Relaxed structures: amorphous SiO2/HfO2 with an oxide layer of 75% Na and 25% B

Each slab has the added oxide between SiO2 below and HfO2 above. Learned potentials melted, quenched and relaxed it. DFT then relaxed only its middle, for up to 12 steps.

A slab (B2Hf24Na6O102Si24), relaxed in r2SCAN:
158
Lattice="10.5 0 0 0 10.5 0 0 0 28" pbc="T T F"
O 4.816 9.271 5.108
O 5.303 1.534 5.234
O 2.946 6.941 5.331
O 7.318 10.379 5.319
O 1.127 8.597 5.422
O 5.71 4.229 5.535
Si 5.718 0.02 5.681
O 1.994 0.681 5.751
O 5.503 6.865 5.816
Si 4.252 7.87 5.823
O 0.053 6.23 5.898
O 7.854 5.862 6.034
Si 1.434 7.113 6.017
O 9.991 10.393 6.025
Si 5.011 2.874 6.116
O 3.381 3.003 6.082
O 0.699 2.908 6.191
Si 8.499 0.38 6.331
O 8.59 2.023 6.309
Si 6.28 5.552 6.322
Si 1.025 9.971 6.25
Si 2.096 2.129 6.507
Si 9.253 5.872 6.866
Si 9.8 2.844 7.038
O 5.594 0.103 7.304
O 3.852 8.416 7.29
O 9.397 4.352 7.404
O 1.685 7.072 7.636
O 5.571 2.79 7.66
O 1.512 9.627 7.78
O 8.112 10.235 7.774
O 6.005 5.307 7.923
O 2.183 1.842 8.112
O 9.069 6.907 8.129
Si 2.499 8.381 8.172
O 10.091 1.973 8.375
Si 6.66 10.375 8.486
Si 5.738 3.947 8.799
Si 1.009 1.92 9.233
Na 9.936 9.636 9.184
O 6.184 9.056 9.263
O 6.958 1.031 9.645
O 4.353 3.982 9.631
O 2.705 8.339 9.731
Si 8.975 6.843 9.765
O 6.962 3.908 9.855
O 1.279 3.237 10.141
Na 0.991 5.87 10.147
O 0.9 0.64 10.241
O 8.945 5.286 10.175
O 10.136 7.769 10.217
O 7.395 6.981 10.515
O 3.201 5.988 10.797
Si 6.491 8.447 10.811
O 7.971 9.492 10.825
O 4.987 7.773 10.874
Si 7.362 5.101 10.964
Si 3.437 7.601 10.998
Si 7.715 0.59 11.051
Si 4.181 4.705 11.084
O 9.198 1.2 11.4
O 5.687 5.095 11.603
Si 0.242 0.737 11.785
Si 1.538 3.38 11.772
O 3.124 3.761 11.968
O 0.478 4.509 12.199
O 6.735 0.835 12.325
O 2.646 8.045 12.302
O 8.16 4.956 12.418
O 1.095 1.972 12.457
O 6.406 8.774 12.475
O 10.217 6.897 12.657
O 0.341 9.937 12.707
Na 8.757 8.535 12.767
Si 9.739 5.373 12.874
Si 6.463 10.111 13.42
Hf 1.126 8.128 13.564
O 5.131 10.335 14.289
O 9.591 5.095 14.434
O 7.77 9.982 14.376
O 1.487 6.426 14.637
Na 7.551 4.387 14.801
O 9.988 8.228 15.073
O 2.502 8.798 15.117
O 7.234 7.376 15.278
O 4.856 7.496 15.285
B 6.032 6.775 15.479
Na 1.052 0.043 15.688
O 5.895 5.436 15.881
Hf 10.207 6.279 15.954
Hf 2.901 6.933 15.96
Hf 8.318 8.987 16.047
Hf 4.414 9.609 15.994
O 3.329 4.935 16.355
O 0.183 4.285 16.642
O 3.132 0.452 16.739
O 9.538 10.451 16.808
O 8.466 5.334 16.888
O 6.263 10.009 16.958
O 1.393 6.567 17.221
O 5.994 2.599 17.328
Hf 5.004 4.285 17.306
O 9.11 7.448 17.492
O 3.985 8.094 17.574
Hf 1.844 4.322 17.679
B 8.119 6.4 17.859
O 6.834 7.1 17.889
O 0.896 2.369 18.16
O 3.439 3.09 18.153
O 8.515 2.461 18.333
Hf 9.455 4.16 18.32
Hf 6.377 0.978 18.397
Hf 9.816 0.906 18.498
Hf 2.699 1.216 18.522
O 4.725 5.514 18.907
Hf 5.303 7.415 18.899
Na 0.382 7.779 18.971
O 8.024 0.017 19.115
O 4.564 0.328 19.077
O 8.187 5.538 19.106
O 1.083 10.458 19.064
O 0.742 4.974 19.153
O 2.757 1.403 20.719
O 6.253 1.399 20.72
O 9.758 1.398 20.725
O 6.255 6.649 20.729
O 9.754 6.649 20.729
O 2.759 6.653 20.727
O 2.752 4.126 20.921
O 6.253 4.125 20.921
O 9.758 4.122 20.92
O 2.753 9.377 20.924
O 6.256 9.372 20.919
O 9.754 9.373 20.916
Hf 1.005 5.237 21.214
Hf 4.504 5.239 21.214
Hf 8.007 5.239 21.211
Hf 1.004 10.489 21.206
Hf 4.506 10.487 21.207
Hf 8.004 10.488 21.206
Hf 2.754 2.65 22.306
Hf 6.253 2.651 22.304
Hf 9.755 2.652 22.307
Hf 2.754 7.903 22.311
Hf 6.256 7.901 22.311
Hf 9.755 7.905 22.308
O 1.012 1.357 22.679
O 4.506 1.357 22.678
O 7.998 1.36 22.676
O 1.003 3.797 22.739
O 4.5 3.797 22.735
O 8.006 3.799 22.731
O 1.011 6.609 22.683
O 4.505 6.606 22.689
O 8.007 6.609 22.684
O 1 9.05 22.733
O 4.506 9.046 22.732
O 8.006 9.05 22.732

A slab (B2Hf24Na6O102Si24), relaxed in r2SCAN:
158
Lattice="10.5 0 0 0 10.5 0 0 0 28" pbc="T T F"
O 3.835 1.949 5.244
O 5.42 7.312 5.243
O 4.566 9.791 5.326
O 7.179 9.641 5.404
O 4.214 4.76 5.491
O 2.009 0.063 5.678
O 0.617 8.298 5.735
O 9.753 10.49 5.736
O 2.869 7.014 5.782
Si 5.799 8.831 5.809
Si 3.579 0.453 5.887
O 0.619 5.64 5.87
Si 4.319 6.324 5.986
O 7.817 1.751 6.093
Si 3.627 3.347 6.09
Si 8.202 0.136 6.216
Si 0.658 9.84 6.232
O 2.006 3.444 6.268
Si 1.352 7.005 6.33
O 9.778 3.491 6.378
Si 0.667 4.243 6.7
Si 8.435 2.931 7.078
O 5.976 8.555 7.402
O 3.978 0.544 7.465
O 4.425 3.103 7.486
O 7.401 4.099 7.601
O 4.625 6.351 7.589
O 0.725 9.852 7.841
O 8.092 10.269 7.811
O 1.272 7.04 7.964
Si 4.677 1.736 8.324
O 0.771 4.534 8.299
O 8.822 2.155 8.445
Si 5.634 7.336 8.415
O 6.238 1.427 8.648
Si 7.788 0.97 8.859
O 6.863 6.361 8.865
Si 7.152 4.778 9.063
Si 1.106 5.921 9.13
Si 0.783 9.697 9.457
O 3.706 1.893 9.642
O 4.779 8.032 9.605
O 5.89 4.036 9.771
O 10.098 8.688 9.782
O 2.307 9.24 9.927
Na 0.963 2.779 9.952
O 8.416 4.507 10.027
O 10.334 6.184 10.03
O 2.425 5.705 10.07
O 0.313 0.592 10.22
O 8.089 0.487 10.352
Si 3.797 8.922 10.532
Si 9.727 7.49 10.826
O 4.537 10.327 10.906
Si 9.462 0.844 11.222
Si 4.003 1.333 11.153
O 9.395 2.486 11.289
O 8.245 7.454 11.296
Si 5.618 3.815 11.362
Si 8.634 3.905 11.537
Si 2.849 5.18 11.572
O 5.168 2.299 11.712
O 4.442 4.884 11.696
O 2.11 3.749 11.768
O 0.312 7.721 12.005
O 3.728 8.178 11.958
O 7.061 3.963 12.112
O 2.73 1.37 12.156
Na 7.661 9.201 12.479
O 9.438 0.08 12.577
O 9.504 4.729 12.582
O 2.316 6.153 12.745
Na 7.606 6.147 12.933
Si 2.24 2.681 13.058
B 4.374 7.744 13.081
O 5.407 6.934 13.237
Si 1.102 7.154 13.255
O 0.754 2.627 13.676
O 1.658 8.552 13.899
Na 0.431 0.158 14.216
O 3.221 3.135 14.216
O 0.279 6.359 14.347
O 3.934 8.264 14.339
B 2.807 9.136 14.326
Hf 10.441 4.362 14.434
O 2.913 10.4 14.706
O 7.397 6.866 14.933
O 8.844 3.762 15.222
Hf 5.395 6.814 15.364
O 3.974 5.383 15.638
Hf 3.045 3.644 16.208
O 1.192 4.685 16.238
Na 2.301 7.11 16.449
O 6.221 8.523 16.395
O 1.469 2.004 16.545
O 1.372 9.25 16.535
O 4.11 1.821 16.635
Na 7.861 0.096 16.724
Hf 2.642 0.334 16.707
O 6.924 2.191 16.698
O 6.453 5.424 16.677
Hf 7.909 7.234 16.807
Hf 7.927 3.894 16.974
O 9.188 8.627 16.982
O 9.108 5.731 17.284
O 4.365 7.123 17.621
O 3.917 9.927 17.855
O 9.629 0.421 17.988
O 4.159 3.859 17.972
Hf 5.538 2.019 18.068
O 9.495 3.45 18.124
Hf 0.349 5.229 18.139
Hf 0.222 9.168 18.108
Hf 0.317 1.941 18.233
Hf 5.438 8.865 18.226
Hf 5.237 5.457 18.284
O 1.066 7.115 18.513
O 6.451 0.196 18.612
O 1.586 0.284 18.681
O 1.522 3.699 18.742
O 6.652 3.761 18.712
O 6.821 7.179 18.683
O 0.269 1.938 20.328
O 5.514 1.954 20.327
O 0.273 5.441 20.33
O 5.517 5.444 20.327
O 0.266 8.947 20.323
O 5.516 8.941 20.32
O 2.793 1.948 20.527
O 8.043 1.947 20.522
O 2.796 5.445 20.523
O 8.048 5.441 20.517
O 2.793 8.946 20.515
O 8.04 8.943 20.526
Hf 1.678 0.195 20.809
Hf 6.93 0.196 20.809
Hf 1.68 3.696 20.814
Hf 6.927 3.696 20.812
Hf 1.68 7.196 20.807
Hf 6.929 7.19 20.808
Hf 4.264 1.947 21.913
Hf 9.514 1.943 21.911
Hf 4.265 5.446 21.913
Hf 9.513 5.441 21.91
Hf 4.264 8.945 21.903
Hf 9.516 8.942 21.908
O 0.307 0.19 22.282
O 3.117 0.194 22.334
O 5.556 0.197 22.276
O 8.367 0.196 22.336
O 0.307 3.691 22.284
O 3.116 3.699 22.344
O 5.558 3.698 22.287
O 8.366 3.696 22.338
O 0.307 7.198 22.277
O 3.117 7.199 22.334
O 5.557 7.196 22.28
O 8.367 7.188 22.336

A slab (B2Hf24Na6O102Si24), relaxed in r2SCAN:
158
Lattice="10.5 0 0 0 10.5 0 0 0 28" pbc="T T F"
O 3.696 0.195 5.129
O 1.957 2.213 5.167
O 0.95 10.071 5.216
O 6.264 9.827 5.329
O 7.103 7.134 5.502
O 8.821 9.131 5.512
Si 2.177 0.62 5.589
O 6.562 4.452 5.597
O 9.173 5.46 5.593
O 1.336 4.87 5.683
O 0.394 7.495 5.844
O 3.919 3.954 5.942
Si 5.102 0.3 5.985
Si 2.313 3.588 6.033
Si 7.601 5.665 6.04
Si 7.304 8.705 5.957
Si 10.387 9.056 6
O 5.554 1.892 6.105
Si 0.138 5.901 6.194
Si 5.445 3.518 6.399
O 2.238 0.575 7.198
O 10.259 9.547 7.543
O 4.855 10.169 7.47
O 2.057 3.175 7.581
O 6.982 8.707 7.571
O 7.612 5.646 7.662
O 0.058 5.784 7.808
O 5.776 3.847 7.989
Si 1.889 1.726 8.265
Si 5.565 8.991 8.335
O 4.657 7.613 8.375
O 0.335 1.472 8.661
O 2.125 6.975 8.746
Si 6.919 4.729 8.793
Si 10.296 10.442 8.871
Si 0.706 6.204 9.231
Na 4.135 3.477 9.293
O 2.91 1.589 9.498
Si 3.555 6.975 9.457
O 8.838 0.058 9.615
O 8.072 3.98 9.631
Na 8.414 7.924 9.653
O 6.136 5.703 9.807
O 5.771 9.588 9.814
O 1.179 4.726 9.888
O 0.846 9.802 9.914
O 3.616 5.429 10.1
O 10.297 7.086 10.104
O 3.667 7.904 10.778
Si 2.352 4.757 10.985
Si 3.075 1.596 11.144
Si 8.593 0.607 11.173
O 4.599 1.004 11.337
O 8.457 2.178 11.311
Si 8.369 3.799 11.291
Si 5.645 10.212 11.322
O 2.925 3.236 11.397
Si 6.57 6.011 11.391
O 7.529 7.225 11.49
Si 0.863 9.964 11.53
O 7.175 0.05 11.715
O 1.982 0.641 11.834
O 6.97 4.48 11.882
O 9.887 0.031 11.993
O 9.571 4.392 12.132
O 1.957 5.796 12.131
O 1.182 8.557 12.188
O 5.223 6.365 12.293
Si 4.339 7.735 12.262
O 5.179 9.114 12.415
Si 1.697 7.198 12.921
O 3.209 7.597 13.391
Na 7.653 7.948 13.635
Na 5.865 4.769 13.96
O 0.563 6.846 14.03
O 1.146 3.709 14.316
Hf 9.808 4.456 14.254
O 8.043 5.71 14.522
O 8.547 2.915 14.618
O 9.261 8.715 14.929
O 6.116 2.811 14.984
Na 9.748 0.653 15.121
Si 0.204 8.083 15.114
B 7.385 2.34 15.183
O 1.444 9.106 15.158
O 6.726 8.175 15.695
B 7.468 5.848 15.751
O 7.59 1.255 16.008
O 10.371 4.837 16.192
O 6.246 5.354 16.164
Hf 1.698 3.613 16.255
O 3.55 4.673 16.273
O 0.459 2.031 16.549
O 3.407 2.181 16.559
O 3.639 7.294 16.645
O 0.269 7.507 16.636
Hf 5.086 3.4 16.723
O 8.185 6.35 16.836
Na 9.103 3.272 17.006
Hf 5.365 8.397 17.032
Hf 8.439 8.532 16.981
Hf 2.156 8.614 17.058
O 3.946 9.821 17.06
O 9.525 10.146 17.282
O 7.011 3.302 17.568
O 6.866 9.633 17.831
Hf 7.223 1.152 18.036
O 1.659 4.855 18.005
Hf 3.454 5.825 18.097
Hf 10.356 5.958 18.113
Hf 0.192 0.96 18.206
Hf 3.405 0.964 18.161
O 1.753 10.142 18.234
Hf 7.029 5.244 18.345
O 5.292 1.732 18.439
O 5.012 4.551 18.457
O 5.514 7.14 18.566
O 1.947 7.34 18.64
O 8.937 1.896 18.719
O 1.882 2.151 18.735
O 8.938 4.758 18.707
O 9.058 7.597 18.688
O 0.133 0.884 20.309
O 3.63 0.885 20.308
O 7.135 0.885 20.308
O 0.135 6.134 20.306
O 3.637 6.136 20.308
O 7.139 6.135 20.304
O 0.138 3.413 20.506
O 3.638 3.412 20.508
O 7.14 3.413 20.505
O 0.138 8.662 20.502
O 3.637 8.664 20.502
O 7.136 8.663 20.499
Hf 1.887 2.301 20.793
Hf 5.39 2.302 20.792
Hf 8.888 2.3 20.794
Hf 1.887 7.551 20.789
Hf 5.386 7.551 20.787
Hf 8.887 7.551 20.787
Hf 0.138 4.886 21.894
Hf 3.639 4.886 21.894
Hf 7.14 4.89 21.892
Hf 0.135 10.137 21.892
Hf 3.636 10.138 21.892
Hf 7.136 10.135 21.891
O 1.884 0.932 22.266
O 5.384 0.933 22.264
O 8.885 0.933 22.269
O 1.887 3.74 22.322
O 5.391 3.743 22.319
O 8.888 3.744 22.319
O 1.888 6.182 22.262
O 5.39 6.183 22.261
O 8.887 6.186 22.265
O 1.886 8.992 22.314
O 5.387 8.991 22.315
O 8.884 8.992 22.311

A slab (B2Hf24Na6O102Si24), relaxed in r2SCAN:
158
Lattice="10.5 0 0 0 10.5 0 0 0 28" pbc="T T F"
O 6.327 1.685 5.24
O 8.274 3.358 5.159
O 5.627 4.313 5.474
O 10.084 5.055 5.568
O 4.597 10.316 5.6
O 1.891 0.118 5.699
Si 6.782 3.162 5.73
O 0.167 2.249 5.873
Si 9.652 3.538 6.014
O 1.067 7.062 6.021
O 9.02 7.674 6.04
O 9.786 10.264 6
O 7.184 9.766 6.102
Si 5.993 0.391 6.168
O 3.271 8.268 6.24
O 3.303 5.57 6.315
Si 3.222 9.884 6.32
Si 0.534 0.724 6.402
Si 10.114 6.482 6.378
Si 8.67 9.215 6.53
Si 4.653 4.762 6.74
Si 2.508 6.942 6.732
O 6.888 3.154 7.359
O 4.352 3.371 7.576
O 9.363 3.619 7.598
O 5.704 0.952 7.692
O 5.41 5.811 7.705
O 3.261 10.345 7.872
O 0.81 0.624 8.032
O 9.987 6.098 7.97
Si 5.638 2.513 8.165
O 8.748 9.251 8.152
O 2.224 7.022 8.325
Si 9.175 4.836 8.636
O 6.569 7.898 8.65
Si 2.168 0.381 8.922
O 7.698 5.417 8.9
Si 6.348 6.304 8.905
Si 7.664 8.935 9.274
O 5.729 2.842 9.692
O 1.873 9.361 9.739
O 2.558 1.678 9.768
Si 1.964 7.706 9.787
O 6.895 10.256 9.833
Na 4.103 4.29 10.049
O 9.766 4.613 10.123
O 5.543 6.181 10.339
O 1.753 4.199 10.401
O 0.741 6.831 10.463
O 8.436 8.372 10.595
O 3.134 7.122 10.797
O 5.019 8.759 10.812
Si 1.827 2.635 10.89
Si 0.535 5.249 10.96
Si 5.918 10.04 11.125
O 0.394 1.972 11.168
Si 4.673 7.265 11.229
Na 7.021 2.322 11.358
O 5.09 0.81 11.502
O 9.229 0.182 11.791
Si 8.477 9.259 11.965
O 2.763 2.637 12.197
Si 0.004 0.983 12.417
O 6.925 9.617 12.365
O 0.43 5.171 12.543
O 1.206 10.39 12.685
O 4.935 7.029 12.803
Hf 4.189 1.619 13.111
O 9.182 8.35 13.087
Na 0.75 7.339 13.296
O 5.958 2.483 13.437
O 3.433 10.3 13.561
O 10.268 1.915 13.693
O 4.111 4.667 13.785
B 2.08 10.479 13.793
Na 1.98 4.016 14.095
Si 4.646 6.126 14.159
Na 9.487 4.105 14.273
Na 5.361 9.158 14.5
Si 8.888 8.73 14.684
O 8.907 10.321 14.816
O 6.054 5.699 14.939
O 1.603 0.341 14.983
O 3.83 2.269 15.042
Hf 5.516 3.586 15.039
O 7.423 8.117 15.011
O 3.665 6.979 15.114
O 10.124 7.908 15.393
Hf 10.313 1.087 15.674
O 7.037 2.728 16.187
O 9.645 2.871 16.157
Hf 7.213 6.824 16.544
O 1.79 4.009 16.593
O 8.281 5.239 16.649
O 4.83 8.949 16.707
O 4.628 3.83 16.799
O 1.633 8.584 16.943
B 6.913 1.616 16.979
Hf 2.999 2.478 17.027
O 10.149 9.973 17.013
O 5.761 0.964 17.099
Hf 3.437 7.594 17.06
Si 10.437 8.067 17.085
O 1.185 1.412 17.313
O 8.678 7.995 17.44
O 0.38 6.537 17.587
O 5.598 6.533 17.627
O 8.056 1.25 17.73
Hf 8.583 3.58 17.678
O 3.353 0.819 18.237
Hf 1.367 4.972 18.278
O 3.161 6.048 18.267
Hf 4.967 10.081 18.321
Hf 1.593 10.187 18.295
Hf 8.578 9.833 18.42
Hf 4.947 4.829 18.459
O 6.723 3.764 18.788
O 10.248 3.763 18.812
O 3.299 8.861 18.838
O 6.754 9.17 18.838
O 3.194 3.562 18.852
O 10.417 8.884 18.947
O 1.522 4.883 20.507
O 5.023 4.887 20.508
O 8.514 4.888 20.509
O 1.522 10.132 20.502
O 5.023 10.136 20.504
O 8.513 10.136 20.503
O 1.525 2.357 20.698
O 5.027 2.359 20.703
O 8.525 2.36 20.701
O 1.524 7.606 20.7
O 5.025 7.609 20.704
O 8.523 7.609 20.701
Hf 3.275 3.472 20.989
Hf 6.774 3.477 20.992
Hf 10.275 3.472 20.989
Hf 3.276 8.721 20.986
Hf 6.774 8.726 20.989
Hf 10.275 8.72 20.985
Hf 1.525 0.885 22.085
Hf 5.026 0.886 22.089
Hf 8.524 0.887 22.088
Hf 1.525 6.136 22.09
Hf 5.026 6.137 22.093
Hf 8.523 6.138 22.093
O 3.274 2.032 22.515
O 6.776 2.034 22.516
O 10.276 2.032 22.514
O 3.275 4.841 22.463
O 6.772 4.843 22.471
O 10.273 4.842 22.46
O 3.274 7.284 22.517
O 6.776 7.285 22.518
O 10.275 7.284 22.515
O 3.274 10.091 22.458
O 6.773 10.092 22.465
O 10.272 10.091 22.455

A slab (B2Hf24Na6O102Si24), relaxed in r2SCAN:
158
Lattice="10.5 0 0 0 10.5 0 0 0 29" pbc="T T F"
O 10.432 10.447 5.446
O 2.629 0.649 5.547
O 0.204 5.222 5.544
O 7.85 9.579 5.569
O 0.784 2.546 5.724
O 2.8 4.302 5.663
O 8.093 5.905 5.735
O 5.471 4.987 5.775
O 6.049 7.687 5.928
O 9.876 7.841 5.897
O 5.212 10.276 5.943
Si 1.084 0.961 6.027
Si 1.238 4.073 6.125
Si 9.383 9.387 6.139
Si 6.55 6.152 6.242
Si 9.622 6.257 6.244
O 4.524 2.376 6.259
Si 6.425 9.243 6.327
Si 4.026 0.804 6.415
Si 4.257 4.004 6.359
O 1.032 0.646 7.615
O 1.184 4.244 7.737
O 9.28 9.691 7.744
O 6.723 6.075 7.836
O 3.598 0.367 7.949
O 4.113 4.438 7.916
O 9.85 6.064 7.863
O 6.734 9.429 7.929
Si 2.177 0.593 8.737
Si 8.024 10.09 8.693
O 7.815 1.216 8.783
Si 0.467 5.274 8.757
O 5.628 2.714 9.062
Si 4.729 4.012 9.34
O 1.756 6.053 9.385
Si 6.501 6.402 9.373
Si 7.033 2.255 9.742
O 1.949 9.787 9.706
O 2.128 1.834 9.796
O 8.005 6.283 9.937
O 5.756 7.736 9.89
O 7.923 3.577 9.999
O 10.17 4.713 10.046
O 5.617 5.185 9.976
O 7.87 9.49 10.165
O 3.737 3.63 10.541
Si 8.64 4.91 10.517
Si 2.136 6.505 10.901
O 10.165 9.849 10.984
Si 3.016 2.279 11.095
O 3.669 6.923 11.146
Si 1.195 9.362 11.09
O 6.73 1.61 11.171
O 1.137 7.734 11.195
Si 5.075 7.688 11.378
Si 8.721 9.433 11.531
O 3.941 1.052 11.559
O 1.718 5.353 11.956
O 4.812 9.128 12.036
O 8.44 5.234 12.108
O 8.618 7.939 12.132
O 6.164 6.808 12.277
O 2.315 2.853 12.448
O 1.75 9.884 12.469
O 8.216 0 12.633
Si 7.171 1.268 12.7
Si 7.76 6.678 12.671
Si 4.422 0.046 12.765
Si 2.338 4.38 13.127
Na 5.899 4.146 13.281
O 5.798 0.695 13.381
Na 0.419 6.438 13.403
O 7.746 2.476 13.531
O 3.754 4.955 13.595
O 3.506 0.008 14.083
O 7.999 6.454 14.218
O 1.276 4.221 14.33
O 2.69 7.49 14.267
Hf 1.811 9.267 14.436
Na 9.021 4.102 14.539
O 10.472 8.26 14.519
Na 1.745 1.955 14.709
O 5.491 7.875 15.005
Na 8.946 1.133 15.1
Hf 4.04 6.462 15.197
O 0.548 0.156 15.327
O 5.164 4.54 15.617
Hf 9.17 7.38 15.642
Na 4.748 0.593 15.822
O 10.302 5.773 15.791
B 6.162 8.625 15.885
O 7.55 8.799 15.888
B 4.455 3.437 16.074
O 3.128 3.133 16.25
O 0.298 2.637 16.509
O 8.116 2.929 16.485
Hf 1.119 4.467 16.512
O 2.684 5.76 16.521
O 2.429 9.452 16.555
O 5.262 2.486 16.718
O 7.701 5.847 16.923
O 5.656 9.419 16.932
Hf 6.691 4.096 17.165
Hf 0.483 10.042 17.205
O 4.475 7.27 17.298
O 9.121 0.49 17.442
O 9.695 8.419 17.378
Hf 9.463 2.567 17.947
Hf 7.697 9.55 17.878
O 10.2 4.578 18.112
Hf 3.777 9.133 18.077
O 3.821 0.713 18.25
O 4.868 4.387 18.311
Hf 3.74 2.646 18.396
Hf 3.493 5.99 18.426
O 2.22 4.156 18.533
O 0.966 0.87 18.6
O 2.313 7.754 18.636
O 6.823 0.654 18.663
Hf 8.652 5.815 18.672
O 7.816 3.964 18.856
O 7.556 7.769 18.935
O 4.937 9.335 19.931
O 10.185 2.558 20.139
O 10.206 6.174 20.107
O 4.854 6.377 20.078
O 10.294 9.413 20.238
O 2.259 9.532 20.243
O 5.071 2.567 20.3
O 2.336 6.07 20.302
O 2.276 2.414 20.388
Hf 6.262 0.727 20.536
Hf 1.436 4.278 20.53
Hf 1.229 7.733 20.548
Hf 1.147 0.729 20.612
O 7.531 5.771 20.592
Hf 6.472 7.597 20.719
O 7.507 9.623 20.763
O 7.582 2.139 21.188
Hf 6.383 4.076 21.678
Hf 3.746 9.505 21.657
Hf 9.11 5.957 21.776
Hf 3.865 6.206 21.811
Hf 9.168 9.298 21.814
Hf 3.798 2.319 21.91
Hf 9.343 2.619 21.909
O 3.022 4.283 21.98
O 5.041 0.542 22.106
O 0.106 4.282 22.055
O 10.416 7.709 22.118
O 2.602 7.823 22.146
O 5.094 8.035 22.093
O 2.491 0.666 22.219
O 7.976 7.649 22.237
O 10.014 0.693 22.262
O 8.193 4.229 22.618
O 5.554 5.562 22.597
O 5.323 3.009 22.918

A slab (B2Hf24Na6O102Si24), relaxed in r2SCAN:
158
Lattice="10.5 0 0 0 10.5 0 0 0 28" pbc="T T F"
O 8.019 7.15 5.081
O 6.321 9.27 5.186
O 5.318 6.712 5.333
O 8.17 0.663 5.536
O 4.869 4.063 5.474
O 5.598 1.404 5.708
O 0.346 6.641 5.728
Si 6.573 7.713 5.659
O 3.066 2.214 5.886
Si 6.651 0.181 5.973
O 2.818 5.676 5.98
O 0.367 1.914 6.124
Si 4.449 5.534 6.074
Si 9.285 6.987 6.12
Si 4.62 2.615 6.206
O 8.524 3.012 6.306
Si 9.27 1.555 6.401
O 1.88 10.378 6.451
Si 1.857 1.486 6.683
Si 1.638 6.504 6.73
O 9.398 8.479 6.772
O 8.886 5.684 7.002
O 2.342 7.92 7.05
O 6.735 7.722 7.279
Si 8.494 4.187 7.418
O 6.513 10.289 7.571
O 9.37 0.597 7.725
O 4.791 5.529 7.669
Si 1.972 9.331 7.685
O 4.869 2.918 7.808
Si 9.541 9.507 8.028
O 7.057 4.287 8.118
O 1.124 5.967 8.197
O 2.27 1.735 8.271
O 9.59 3.572 8.446
Si 6.81 8.898 8.389
Si 5.484 4.293 8.463
O 0.569 9.319 8.521
O 3.149 9.835 8.677
O 8.338 8.989 9.022
Na 9.413 6.691 9.325
Si 2.863 0.793 9.48
O 5.732 8.41 9.519
Si 1.885 6.266 9.713
O 3.096 7.47 9.763
Si 9.018 3.647 10.029
O 5.327 4.176 10.007
O 4.146 1.494 10.193
O 2.767 4.966 10.165
O 7.753 2.572 10.332
O 8.598 5.095 10.451
Si 4.564 7.747 10.479
O 0.713 6.719 10.649
O 1.87 0.501 10.746
O 10.265 3.029 10.874
Si 4.194 4.833 10.93
O 4.873 6.294 11.17
B 7.442 2.17 11.604
Na 1.699 8.428 11.56
Si 4.525 2.082 11.673
O 4.501 8.755 11.77
O 6.105 1.885 11.956
O 4.065 3.63 12.011
Na 9.616 6.017 12.246
Si 1.841 0.683 12.405
Si 9.982 2.731 12.44
O 8.458 2.041 12.542
O 3.471 1.264 12.728
O 0.72 1.768 12.861
O 1.471 9.846 13.128
O 3.284 7.119 13.25
O 10.012 4.049 13.325
Si 4.443 8.274 13.36
B 2.918 6.049 14.054
O 1.589 5.913 14.214
O 5.686 7.846 14.276
O 3.828 9.434 14.339
O 9.434 6.499 14.501
O 3.859 5.217 14.595
Na 0.01 0.23 14.82
O 6.082 0.403 14.773
Hf 4.058 1.004 14.95
Na 1.773 8.331 15.022
O 8.519 9.484 15.044
Hf 0.113 4.868 15.085
O 2.121 1.228 15.359
Si 7.329 10.391 15.644
O 4.317 2.857 15.703
O 10.092 2.998 15.888
Si 3.631 4.313 15.928
Hf 8.986 7.607 16.008
Hf 4.947 8.651 16.075
O 1.999 4.103 16.166
O 3.474 7.364 16.398
O 4.122 10.454 16.642
O 7.807 1.041 16.713
O 0.152 8.578 16.654
O 10.176 5.854 16.837
O 6.709 9.404 16.831
O 7.379 6.745 16.857
Hf 1.493 2.2 16.953
O 0.078 0.819 17.314
O 4.196 4.933 17.312
Hf 9.001 2.48 17.517
O 7.607 3.823 17.871
Hf 3.761 6.728 18.261
O 4.749 8.543 18.265
Hf 0.153 9.618 18.333
O 0.218 3.377 18.363
O 2.632 1.558 18.489
Hf 7.288 5.652 18.457
Na 4.649 3.052 18.609
O 8.774 9.006 18.633
Hf 3.716 10.281 18.646
Hf 7.338 10.364 18.644
Hf 0.273 5.302 18.652
O 2.049 9.21 18.77
O 5.523 0.846 19.11
O 8.739 1.226 19.144
O 1.966 6.274 19.071
O 5.518 6.219 19.171
O 9.062 6.199 19.195
O 0.248 5.054 20.788
O 3.744 5.055 20.791
O 7.253 5.057 20.79
O 0.243 10.305 20.783
O 3.753 10.306 20.784
O 7.248 10.307 20.783
O 0.252 2.333 20.971
O 3.746 2.334 20.977
O 7.249 2.333 20.977
O 0.249 7.579 20.981
O 3.748 7.581 20.979
O 7.247 7.582 20.979
Hf 1.998 1.216 21.262
Hf 5.498 1.216 21.265
Hf 9 1.214 21.264
Hf 1.998 6.462 21.273
Hf 5.497 6.465 21.27
Hf 8.998 6.463 21.273
Hf 0.251 3.798 22.369
Hf 3.747 3.798 22.372
Hf 7.251 3.798 22.37
Hf 0.248 9.049 22.368
Hf 3.749 9.05 22.367
Hf 7.248 9.053 22.368
O 1.994 5.089 22.747
O 5.498 5.092 22.741
O 9.003 5.091 22.748
O 1.996 10.339 22.73
O 5.5 10.345 22.739
O 8.997 10.343 22.738
O 1.998 2.646 22.797
O 9.002 2.649 22.79
O 5.498 2.652 22.793
O 2 7.899 22.799
O 5.497 7.902 22.797
O 8.996 7.901 22.796
